Relaxed structures from a DFT study of S substituting for Ti at the coincidence interface of C54 TiSi2(001) with Ti-terminated TiN(111)

They can include metastable forms and reference structures, such as a clean host or a free molecule. Learned potentials proposed many of the starting structures, and made any amorphous part.

A slab (N57SSi84Ti117, net moment 9.6 μB), relaxed in r2SCAN with the first 59 atoms held:
259
Lattice="11.873 4.1324 0 2.3153 12.3972 0 0 0 33.44" pbc="T T F"
N 5.993 2.881 12.629
N 10.833 10.036 12.637
N 9.554 12.662 12.638
N 11.152 15.067 12.637
N 1.489 0.721 12.671
N 3.136 3.07 12.661
N 10.489 5.062 12.72
N 7.623 5.269 12.656
N 4.684 5.479 12.679
N 1.853 5.725 12.714
N 12.097 7.457 12.729
N 9.222 7.666 12.7
N 6.315 7.886 12.724
N 3.45 8.088 12.681
N 7.937 10.29 12.687
N 5.061 10.464 12.736
N 2.166 10.709 12.698
N 12.441 12.46 12.67
N 6.671 12.865 12.661
Ti 6.109 4.567 13.722
Ti 10.93 11.698 13.731
Ti 4.564 2.109 13.843
Ti 7.717 6.919 13.849
Ti 9.324 9.356 13.83
Ti 5.141 12.143 13.834
Ti 1.655 2.391 13.873
Ti 8.968 4.285 13.901
Ti 3.227 4.673 13.916
Ti 4.81 7.104 13.888
Ti 1.941 7.447 13.91
Ti 12.232 9.164 13.885
Ti 3.497 9.743 13.884
Ti 8.077 11.992 13.892
Ti 2.341 12.381 13.874
Ti 12.467 14.15 13.855
Ti 9.672 14.332 13.866
Ti 10.572 6.721 13.986
Ti 6.492 9.552 13.988
Si 6.182 6.657 16.047
Si 10.833 9.557 16.049
Si 13.532 13.508 16.039
Si 8.488 13.602 16.032
Si 1.203 1.204 16.094
Si 3.486 2.709 16.054
Si 8.522 5.519 16.061
Si 8.543 10.79 16.062
Si 3.856 11.013 16.078
Si 10.798 15.091 16.07
Ti 6.071 3.892 16.218
Si 3.765 5.577 16.19
Si 1.316 6.602 16.196
Ti 10.915 12.4 16.217
Ti 1.279 3.96 16.28
Ti 10.782 3.991 16.3
Ti 3.899 8.213 16.301
Ti 8.494 8.15 16.286
Ti 6.212 12.269 16.264
Si 6.184 9.599 16.443
Si 10.831 6.714 16.457
S 12.683 15.787 4.725
Ti 4.48 2.154 6.506
Ti 1.605 2.372 6.513
Ti 8.999 4.328 6.484
Ti 6.108 4.548 6.506
Ti 3.222 4.768 6.503
Ti 10.604 6.739 6.517
Ti 7.726 6.939 6.514
Ti 4.845 7.155 6.514
Ti 1.96 7.38 6.513
Ti 12.218 9.121 6.512
Ti 9.333 9.333 6.508
Ti 6.459 9.548 6.512
Ti 3.589 9.76 6.519
Ti 10.951 11.727 6.505
Ti 8.066 11.935 6.503
Ti 5.185 12.156 6.515
Ti 12.569 14.13 6.482
Ti 9.671 14.329 6.502
Ti 14.175 16.507 6.487
N 2.986 1.429 7.671
N 7.485 3.601 7.659
N 4.602 3.824 7.662
N 1.723 4.042 7.67
N 11.979 5.786 7.672
N 9.11 6.003 7.672
N 6.221 6.215 7.673
N 3.338 6.436 7.67
N 10.718 8.389 7.673
N 7.836 8.603 7.675
N 4.957 8.821 7.675
N 2.083 9.045 7.67
N 12.333 10.784 7.671
N 9.45 10.996 7.667
N 6.568 11.213 7.672
N 3.692 11.428 7.675
N 11.06 13.395 7.659
N 8.18 13.607 7.66
N 12.686 15.788 7.709
Ti 1.483 0.702 8.899
Ti 5.982 2.879 8.882
Ti 3.1 3.097 8.899
Ti 10.486 5.069 8.913
Ti 7.606 5.273 8.888
Ti 4.718 5.489 8.894
Ti 1.842 5.708 8.905
Ti 12.1 7.45 8.907
Ti 9.217 7.667 8.907
Ti 6.336 7.881 8.912
Ti 3.457 8.098 8.909
Ti 10.832 10.056 8.896
Ti 7.947 10.27 8.905
Ti 5.071 10.486 8.908
Ti 2.2 10.704 8.906
Ti 12.447 12.456 8.885
Ti 9.562 12.664 8.883
Ti 6.681 12.878 8.896
Ti 11.173 15.057 8.895
N 4.484 2.15 10.165
N 1.603 2.374 10.187
N 8.989 4.335 10.172
N 6.101 4.553 10.159
N 3.214 4.766 10.178
N 10.604 6.722 10.19
N 7.723 6.939 10.186
N 4.832 7.16 10.186
N 1.955 7.379 10.178
N 12.216 9.112 10.185
N 9.331 9.322 10.184
N 6.449 9.542 10.196
N 3.572 9.764 10.192
N 10.947 11.721 10.165
N 8.058 11.936 10.172
N 5.183 12.153 10.182
N 12.565 14.126 10.171
N 9.676 14.332 10.157
N 14.179 16.514 10.188
Ti 7.493 3.61 11.425
Ti 4.593 3.826 11.432
Ti 6.208 6.224 11.443
Ti 12.337 10.778 11.443
Ti 9.438 10.984 11.431
Ti 11.063 13.396 11.428
Ti 8.187 13.605 11.437
Ti 2.983 1.427 11.451
Ti 1.724 4.045 11.483
Ti 11.986 5.787 11.488
Ti 9.106 5.996 11.475
Ti 3.338 6.426 11.473
Ti 10.723 8.378 11.472
Ti 7.82 8.6 11.485
Ti 4.952 8.829 11.498
Ti 2.056 9.043 11.457
Ti 6.563 11.204 11.479
Ti 3.681 11.436 11.461
Ti 12.684 15.79 11.472
Ti 4.928 1.937 18.234
Ti 12.068 14.343 18.243
Si 7.367 3.336 18.296
Si 2.588 3.353 18.335
Si 4.874 4.683 18.304
Ti 7.311 6.071 18.32
Si 2.54 8.802 18.343
Ti 9.697 10.21 18.314
Si 2.577 11.588 18.33
Si 12.126 11.613 18.316
Si 9.621 12.948 18.294
Si 4.853 12.961 18.302
Si 9.637 4.71 18.394
Ti 2.562 6.079 18.389
Ti 12.088 6.051 18.424
Si 4.996 7.466 18.399
Si 9.684 7.47 18.428
Si 7.319 8.815 18.421
Si 12.013 8.815 18.393
Ti 4.903 10.231 18.407
Si 7.358 11.558 18.359
Si 4.997 3.315 20.43
Si 7.244 12.956 20.446
Si 0.155 0.518 20.517
Ti 2.58 1.939 20.473
Si 2.541 4.678 20.485
Si 7.288 4.653 20.473
Ti 4.936 6.052 20.477
Ti 9.692 6.066 20.528
Si 7.332 7.447 20.499
Si 2.577 7.48 20.504
Si 12.089 7.474 20.503
Si 4.898 8.812 20.503
Si 9.659 8.843 20.503
Ti 2.539 10.212 20.492
Ti 7.3 10.223 20.516
Ti 12.059 10.232 20.491
Si 4.955 11.634 20.507
Si 9.733 11.625 20.463
Si 11.997 12.967 20.474
Ti 9.666 14.332 20.453
Si 12.073 15.715 20.486
Si 1.358 2.608 22.591
Si 6.129 2.609 22.564
Ti 3.774 3.997 22.594
Ti 8.503 3.98 22.643
Si 1.401 5.38 22.585
Si 6.167 5.406 22.582
Si 3.723 6.747 22.587
Si 8.479 6.77 22.61
Ti 6.118 8.147 22.62
Ti 10.875 8.143 22.619
Si 3.75 9.539 22.602
Si 8.526 9.54 22.603
Si 6.059 10.896 22.636
Si 10.841 10.903 22.628
Ti 3.707 12.267 22.635
Ti 8.486 12.281 22.595
Ti 13.245 12.307 22.647
Si 6.132 13.652 22.611
Si 10.915 5.381 22.652
Si 10.908 13.685 22.651
Si 13.157 14.999 22.671
Si 1.385 1.28 24.731
Si 3.713 2.626 24.739
Ti 1.381 3.984 24.716
Ti 6.136 4.004 24.686
Si 3.811 5.389 24.739
Si 8.444 5.436 24.717
Si 1.441 6.711 24.706
Ti 3.748 8.139 24.703
Ti 8.5 8.171 24.73
Si 10.946 9.525 24.749
Si 3.732 10.853 24.727
Si 8.492 10.884 24.719
Si 8.468 13.693 24.697
Ti 10.903 4.032 24.846
Si 6.07 6.753 24.755
Si 10.805 6.763 24.761
Si 6.169 9.527 24.764
Ti 6.097 12.278 24.814
Ti 10.851 12.252 24.829
Si 13.151 13.675 24.974
Si 10.914 15.002 24.967
Si 9.441 4.861 26.811
Ti 9.783 10.275 26.839
Si 12.312 11.417 26.802
Si 2.774 11.486 26.844
Si 9.423 13.07 26.818
Ti 4.893 1.903 26.851
Si 2.563 3.339 26.893
Si 7.212 3.4 26.935
Si 4.958 4.617 26.857
Ti 2.631 6.028 26.898
Ti 11.974 6.02 26.854
Ti 7.251 6.118 26.909
Si 4.924 7.526 26.871
Si 9.676 7.551 26.917
Si 2.662 8.745 26.944
Si 12.078 8.738 26.907
Si 7.328 8.814 26.911
Ti 4.986 10.245 26.873
Si 7.465 11.459 26.861
Si 4.732 13.094 26.867

A slab (N57SSi84Ti117, net moment 9.8 μB), relaxed in r2SCAN with the first 59 atoms held:
259
Lattice="11.873 4.1324 0 2.3153 12.3972 0 0 0 33.44" pbc="T T F"
N 5.993 2.881 12.629
N 10.833 10.036 12.637
N 9.554 12.662 12.638
N 11.152 15.067 12.637
N 1.489 0.721 12.671
N 3.136 3.07 12.661
N 10.489 5.062 12.72
N 7.623 5.269 12.656
N 4.684 5.479 12.679
N 1.853 5.725 12.714
N 12.097 7.457 12.729
N 9.222 7.666 12.7
N 6.315 7.886 12.724
N 3.45 8.088 12.681
N 7.937 10.29 12.687
N 5.061 10.464 12.736
N 2.166 10.709 12.698
N 12.441 12.46 12.67
N 6.671 12.865 12.661
Ti 6.109 4.567 13.722
Ti 10.93 11.698 13.731
Ti 4.564 2.109 13.843
Ti 7.717 6.919 13.849
Ti 9.324 9.356 13.83
Ti 5.141 12.143 13.834
Ti 1.655 2.391 13.873
Ti 8.968 4.285 13.901
Ti 3.227 4.673 13.916
Ti 4.81 7.104 13.888
Ti 1.941 7.447 13.91
Ti 12.232 9.164 13.885
Ti 3.497 9.743 13.884
Ti 8.077 11.992 13.892
Ti 2.341 12.381 13.874
Ti 12.467 14.15 13.855
Ti 9.672 14.332 13.866
Ti 10.572 6.721 13.986
Ti 6.492 9.552 13.988
Si 6.182 6.657 16.047
Si 10.833 9.557 16.049
Si 13.532 13.508 16.039
Si 8.488 13.602 16.032
Si 1.203 1.204 16.094
Si 3.486 2.709 16.054
Si 8.522 5.519 16.061
Si 8.543 10.79 16.062
Si 3.856 11.013 16.078
Si 10.798 15.091 16.07
Ti 6.071 3.892 16.218
Si 3.765 5.577 16.19
Si 1.316 6.602 16.196
Ti 10.915 12.4 16.217
Ti 1.279 3.96 16.28
Ti 10.782 3.991 16.3
Ti 3.899 8.213 16.301
Ti 8.494 8.15 16.286
Ti 6.212 12.269 16.264
Si 6.184 9.599 16.443
Si 10.831 6.714 16.457
Ti 4.488 2.155 6.504
Ti 1.609 2.373 6.51
Ti 8.991 4.333 6.507
Ti 6.106 4.551 6.503
Ti 3.222 4.767 6.507
Ti 10.604 6.722 6.513
Ti 7.723 6.941 6.51
Ti 4.841 7.161 6.512
Ti 1.959 7.377 6.51
Ti 12.216 9.114 6.511
Ti 9.336 9.328 6.511
Ti 6.455 9.549 6.514
Ti 3.575 9.77 6.515
Ti 10.951 11.723 6.502
Ti 8.07 11.939 6.505
Ti 5.189 12.158 6.512
Ti 2.312 12.38 6.511
Ti 12.57 14.12 6.505
Ti 9.688 14.336 6.499
N 2.989 1.429 7.669
N 7.487 3.607 7.662
N 4.603 3.824 7.662
N 1.723 4.041 7.671
N 11.984 5.781 7.675
N 9.106 5.998 7.674
N 6.22 6.217 7.67
N 3.338 6.436 7.67
N 10.717 8.387 7.674
N 7.836 8.604 7.674
N 4.955 8.824 7.676
N 2.077 9.044 7.672
N 12.333 10.782 7.669
N 9.45 10.995 7.666
N 6.569 11.213 7.671
N 3.692 11.435 7.677
N 11.067 13.393 7.661
N 8.184 13.608 7.662
N 12.686 15.787 7.67
Ti 1.488 0.704 8.904
Ti 5.985 2.88 8.884
Ti 3.103 3.097 8.897
Ti 10.485 5.057 8.91
Ti 7.602 5.276 8.893
Ti 4.718 5.49 8.892
Ti 1.841 5.707 8.904
Ti 12.1 7.447 8.909
Ti 9.217 7.665 8.908
Ti 6.334 7.882 8.91
Ti 3.456 8.1 8.91
Ti 10.833 10.054 8.895
Ti 7.947 10.27 8.903
Ti 5.07 10.488 8.909
Ti 2.19 10.711 8.903
Ti 12.447 12.45 8.89
Ti 9.565 12.664 8.885
Ti 6.682 12.879 8.895
Ti 11.184 15.062 8.893
N 4.486 2.15 10.164
N 1.604 2.374 10.187
N 8.989 4.336 10.173
N 6.1 4.553 10.16
N 3.215 4.766 10.177
N 10.604 6.72 10.19
N 7.723 6.94 10.186
N 4.831 7.161 10.185
N 1.955 7.378 10.178
N 12.216 9.111 10.184
N 9.331 9.321 10.183
N 6.448 9.542 10.194
N 3.571 9.765 10.191
N 10.947 11.72 10.165
N 8.059 11.936 10.171
N 5.184 12.152 10.183
N 12.565 14.125 10.173
N 9.678 14.332 10.156
N 14.18 16.515 10.19
Ti 7.493 3.609 11.425
Ti 4.593 3.826 11.432
Ti 6.208 6.224 11.443
Ti 12.336 10.777 11.443
Ti 9.438 10.984 11.431
Ti 11.063 13.396 11.429
Ti 8.186 13.605 11.437
Ti 2.983 1.427 11.451
Ti 1.724 4.044 11.482
Ti 11.985 5.787 11.489
Ti 9.107 5.997 11.475
Ti 3.337 6.426 11.472
Ti 10.723 8.379 11.472
Ti 7.82 8.6 11.484
Ti 4.952 8.828 11.498
Ti 2.057 9.044 11.458
Ti 6.563 11.204 11.478
Ti 3.681 11.436 11.461
Ti 12.684 15.79 11.473
Ti 4.927 1.936 18.239
Ti 12.07 14.342 18.233
Si 7.365 3.342 18.295
Si 2.591 3.355 18.337
Si 4.872 4.681 18.316
Ti 7.312 6.076 18.322
Si 2.538 8.788 18.333
Ti 9.693 10.211 18.314
Si 2.578 11.589 18.319
Si 12.121 11.601 18.31
Si 9.619 12.948 18.291
Si 4.855 12.955 18.308
Si 9.642 4.73 18.381
Ti 2.559 6.069 18.382
Ti 12.095 6.056 18.417
Si 4.993 7.454 18.409
Si 9.689 7.478 18.431
Si 7.313 8.813 18.427
Si 12.007 8.819 18.393
Ti 4.898 10.226 18.408
Si 7.354 11.557 18.372
Si 4.992 3.32 20.444
Si 11.995 12.969 20.43
Ti 9.649 14.341 20.449
Si 12.055 15.723 20.441
Si 0.17 0.515 20.497
Ti 2.576 1.941 20.473
Si 2.538 4.678 20.498
Si 7.264 4.663 20.474
Ti 4.942 6.047 20.505
Ti 9.68 6.074 20.528
Si 7.346 7.446 20.52
Si 2.594 7.461 20.482
Si 12.093 7.475 20.501
Si 4.907 8.807 20.51
Si 9.648 8.844 20.517
Ti 2.552 10.198 20.463
Ti 7.31 10.213 20.534
Ti 12.058 10.232 20.497
Si 4.961 11.628 20.503
Si 9.72 11.626 20.47
Si 7.24 12.954 20.461
Si 1.368 2.619 22.605
Si 6.119 2.617 22.619
Ti 3.766 3.981 22.622
Ti 8.523 4.014 22.596
Si 1.416 5.401 22.602
Si 6.172 5.383 22.635
Si 10.945 5.41 22.59
Si 3.715 6.77 22.603
Ti 6.12 8.121 22.629
Ti 10.887 8.153 22.616
Si 3.754 9.528 22.614
Si 6.074 10.875 22.645
Si 10.822 10.897 22.624
Ti 3.725 12.277 22.628
Ti 8.469 12.272 22.613
Ti 13.218 12.28 22.572
Si 10.843 13.648 22.604
Si 6.122 13.656 22.613
Si 13.186 15.008 22.553
Si 8.476 6.767 22.682
Si 8.506 9.51 22.681
Si 1.482 1.298 24.746
Ti 1.423 4.021 24.741
Ti 10.904 4.011 24.682
Si 3.77 5.41 24.7
Si 10.871 6.744 24.715
Si 1.308 6.795 24.715
Si 5.99 9.488 24.691
Si 8.275 13.706 24.704
Si 13.216 13.667 24.685
Si 10.965 15.031 24.655
Si 3.813 2.562 24.841
Ti 6.178 4.026 24.811
Si 8.603 5.369 24.79
Si 6.148 6.744 24.801
Ti 3.728 8.135 24.776
Si 10.931 9.522 24.757
Si 3.625 10.91 24.754
Si 8.584 10.907 24.754
Ti 6.057 12.217 24.781
Ti 10.812 12.296 24.813
Ti 8.5 8.145 24.885
Si 9.536 14.571 26.469
Si 7.208 10.287 26.56
Si 2.913 3.631 26.826
Si 4.904 5.096 26.836
Ti 12.157 6.123 26.842
Ti 2.598 6.197 26.804
Si 2.371 8.922 26.796
Si 12.085 8.885 26.834
Si 9.801 4.664 26.939
Ti 7.399 5.941 26.889
Si 9.957 7.318 26.902
Ti 4.721 10.1 26.869
Ti 9.753 10.098 26.922
Si 12.223 11.646 26.892
Si 2.44 11.662 26.91
Si 4.618 12.688 26.855
Ti 12.06 14.389 26.873
Si 5.261 7.539 26.966
Si 7.972 8.263 27.634
Si 10.167 12.549 27.553
S 2.353 2.023 28.252

A slab (N57Si84Ti118, net moment 12.3 μB), relaxed in r2SCAN with the first 59 atoms held:
259
Lattice="11.873 4.1324 0 2.3153 12.3972 0 0 0 33.44" pbc="T T F"
N 5.993 2.881 12.629
N 10.833 10.036 12.637
N 9.554 12.662 12.638
N 11.152 15.067 12.637
N 1.489 0.721 12.671
N 3.136 3.07 12.661
N 10.489 5.062 12.72
N 7.623 5.269 12.656
N 4.684 5.479 12.679
N 1.853 5.725 12.714
N 12.097 7.457 12.729
N 9.222 7.666 12.7
N 6.315 7.886 12.724
N 3.45 8.088 12.681
N 7.937 10.29 12.687
N 5.061 10.464 12.736
N 2.166 10.709 12.698
N 12.441 12.46 12.67
N 6.671 12.865 12.661
Ti 6.109 4.567 13.722
Ti 10.93 11.698 13.731
Ti 4.564 2.109 13.843
Ti 7.717 6.919 13.849
Ti 9.324 9.356 13.83
Ti 5.141 12.143 13.834
Ti 1.655 2.391 13.873
Ti 8.968 4.285 13.901
Ti 3.227 4.673 13.916
Ti 4.81 7.104 13.888
Ti 1.941 7.447 13.91
Ti 12.232 9.164 13.885
Ti 3.497 9.743 13.884
Ti 8.077 11.992 13.892
Ti 2.341 12.381 13.874
Ti 12.467 14.15 13.855
Ti 9.672 14.332 13.866
Ti 10.572 6.721 13.986
Ti 6.492 9.552 13.988
Si 6.182 6.657 16.047
Si 10.833 9.557 16.049
Si 13.532 13.508 16.039
Si 8.488 13.602 16.032
Si 1.203 1.204 16.094
Si 3.486 2.709 16.054
Si 8.522 5.519 16.061
Si 8.543 10.79 16.062
Si 3.856 11.013 16.078
Si 10.798 15.091 16.07
Ti 6.071 3.892 16.218
Si 3.765 5.577 16.19
Si 1.316 6.602 16.196
Ti 10.915 12.4 16.217
Ti 1.279 3.96 16.28
Ti 10.782 3.991 16.3
Ti 3.899 8.213 16.301
Ti 8.494 8.15 16.286
Ti 6.212 12.269 16.264
Si 6.184 9.599 16.443
Si 10.831 6.714 16.457
Ti 4.488 2.155 6.504
Ti 1.608 2.373 6.51
Ti 8.991 4.333 6.507
Ti 6.106 4.551 6.503
Ti 3.222 4.767 6.507
Ti 10.603 6.722 6.513
Ti 7.722 6.941 6.51
Ti 4.84 7.161 6.512
Ti 1.958 7.377 6.51
Ti 12.215 9.114 6.511
Ti 9.335 9.328 6.511
Ti 6.455 9.549 6.514
Ti 3.575 9.77 6.515
Ti 10.95 11.723 6.502
Ti 8.069 11.939 6.505
Ti 5.189 12.158 6.512
Ti 2.312 12.38 6.511
Ti 12.569 14.119 6.505
Ti 9.687 14.336 6.499
N 2.988 1.429 7.669
N 7.487 3.607 7.662
N 4.602 3.824 7.662
N 1.723 4.041 7.671
N 11.983 5.781 7.675
N 9.105 5.998 7.674
N 6.219 6.217 7.67
N 3.337 6.436 7.67
N 10.717 8.386 7.674
N 7.835 8.604 7.674
N 4.955 8.823 7.676
N 2.077 9.044 7.672
N 12.332 10.782 7.669
N 9.449 10.995 7.667
N 6.569 11.213 7.671
N 3.691 11.435 7.677
N 11.066 13.393 7.661
N 8.183 13.608 7.662
N 12.685 15.787 7.67
Ti 1.488 0.704 8.904
Ti 5.984 2.88 8.884
Ti 3.102 3.097 8.897
Ti 10.485 5.057 8.91
Ti 7.602 5.276 8.893
Ti 4.717 5.49 8.892
Ti 1.841 5.707 8.904
Ti 12.099 7.447 8.909
Ti 9.216 7.665 8.908
Ti 6.334 7.882 8.91
Ti 3.455 8.1 8.91
Ti 10.832 10.054 8.895
Ti 7.947 10.27 8.903
Ti 5.069 10.488 8.909
Ti 2.19 10.711 8.903
Ti 12.447 12.45 8.89
Ti 9.564 12.664 8.885
Ti 6.682 12.879 8.895
Ti 11.183 15.062 8.893
N 4.486 2.15 10.164
N 1.604 2.374 10.187
N 8.989 4.336 10.173
N 6.1 4.553 10.16
N 3.214 4.766 10.177
N 10.604 6.72 10.19
N 7.723 6.94 10.186
N 4.831 7.161 10.185
N 1.955 7.378 10.179
N 12.216 9.111 10.184
N 9.33 9.321 10.183
N 6.448 9.542 10.194
N 3.571 9.765 10.191
N 10.947 11.72 10.165
N 8.058 11.936 10.171
N 5.184 12.152 10.183
N 12.565 14.125 10.172
N 9.678 14.332 10.156
N 14.18 16.515 10.19
Ti 7.493 3.609 11.425
Ti 4.593 3.826 11.432
Ti 6.208 6.224 11.443
Ti 12.336 10.777 11.443
Ti 9.438 10.984 11.431
Ti 11.063 13.396 11.428
Ti 8.186 13.605 11.437
Ti 2.983 1.427 11.451
Ti 1.724 4.044 11.482
Ti 11.985 5.787 11.489
Ti 9.107 5.997 11.475
Ti 3.337 6.426 11.472
Ti 10.722 8.378 11.472
Ti 7.82 8.6 11.484
Ti 4.952 8.829 11.498
Ti 2.056 9.044 11.457
Ti 6.563 11.204 11.478
Ti 3.68 11.436 11.461
Ti 12.684 15.79 11.473
Ti 4.929 1.94 18.23
Ti 12.069 14.343 18.235
Si 7.371 3.34 18.294
Si 2.594 3.359 18.332
Si 4.873 4.686 18.314
Ti 7.314 6.075 18.324
Si 2.534 8.792 18.336
Ti 9.693 10.211 18.314
Si 2.577 11.586 18.32
Si 12.122 11.603 18.314
Si 9.622 12.95 18.295
Si 4.856 12.96 18.299
Si 9.642 4.727 18.387
Ti 2.559 6.075 18.384
Ti 12.095 6.058 18.416
Si 4.995 7.454 18.41
Si 9.692 7.476 18.432
Si 7.312 8.812 18.426
Si 12.008 8.823 18.395
Ti 4.898 10.225 18.405
Si 7.357 11.551 18.362
Si 4.999 3.316 20.434
Si 7.254 12.956 20.431
Si 12.001 12.97 20.439
Si 12.063 15.718 20.448
Si 0.168 0.519 20.491
Ti 2.571 1.944 20.461
Si 2.529 4.682 20.494
Si 7.274 4.657 20.472
Ti 4.939 6.048 20.506
Ti 9.679 6.077 20.536
Si 2.587 7.471 20.487
Si 7.348 7.451 20.521
Si 12.094 7.479 20.502
Si 4.905 8.809 20.511
Si 9.649 8.842 20.516
Ti 2.556 10.2 20.476
Ti 7.315 10.214 20.528
Ti 12.061 10.233 20.507
Si 4.953 11.631 20.489
Si 9.734 11.621 20.466
Ti 9.654 14.341 20.459
Si 1.377 2.638 22.622
Si 6.117 2.621 22.649
Ti 3.775 4.004 22.58
Ti 8.531 4.025 22.603
Si 1.427 5.394 22.631
Si 6.169 5.353 22.627
Si 10.955 5.411 22.588
Si 3.725 6.805 22.607
Ti 6.125 8.137 22.627
Ti 10.893 8.16 22.615
Si 3.754 9.511 22.639
Si 6.069 10.919 22.602
Si 10.824 10.893 22.638
Ti 3.724 12.288 22.611
Ti 8.479 12.281 22.583
Ti 13.216 12.271 22.597
Si 6.14 13.631 22.555
Si 10.845 13.653 22.617
Si 13.188 15.001 22.568
Si 8.468 6.772 22.692
Si 8.516 9.515 22.683
Si 3.672 5.443 24.647
Si 3.76 2.483 24.672
Ti 10.877 4.009 24.692
Si 6.216 6.693 24.689
Si 10.87 6.749 24.689
Si 1.282 6.789 24.742
Si 6.029 9.583 24.657
Si 3.621 10.919 24.708
Si 8.597 10.935 24.734
Si 13.235 13.646 24.72
Si 8.274 13.672 24.704
Si 10.93 15.05 24.675
Si 1.483 1.3 24.764
Ti 1.476 3.989 24.83
Si 8.577 5.364 24.802
Si 10.941 9.484 24.781
Ti 6.031 12.227 24.79
Ti 10.815 12.306 24.823
Ti 6.059 4.046 24.882
Ti 3.788 8.112 24.861
Ti 8.419 8.187 24.927
Si 9.481 14.615 26.487
Si 3.884 3.805 26.614
Si 7.294 10.453 26.629
Si 4.983 5.947 26.706
Ti 12.008 6.013 26.833
Ti 2.446 6.052 26.846
Si 9.927 7.39 26.839
Si 6.056 8.21 26.794
Si 2.426 8.943 26.847
Ti 4.791 10.331 26.806
Si 2.545 11.609 26.822
Si 9.688 4.621 26.902
Ti 7.517 6.15 26.939
Ti 9.839 10.202 26.897
Si 12.228 11.717 26.921
Si 4.655 13.021 26.95
Ti 12.058 14.395 26.865
Si 12.042 8.695 27.021
Si 10.186 12.63 27.584
Si 8.221 8.476 27.907
Ti 1.998 3.117 28.023
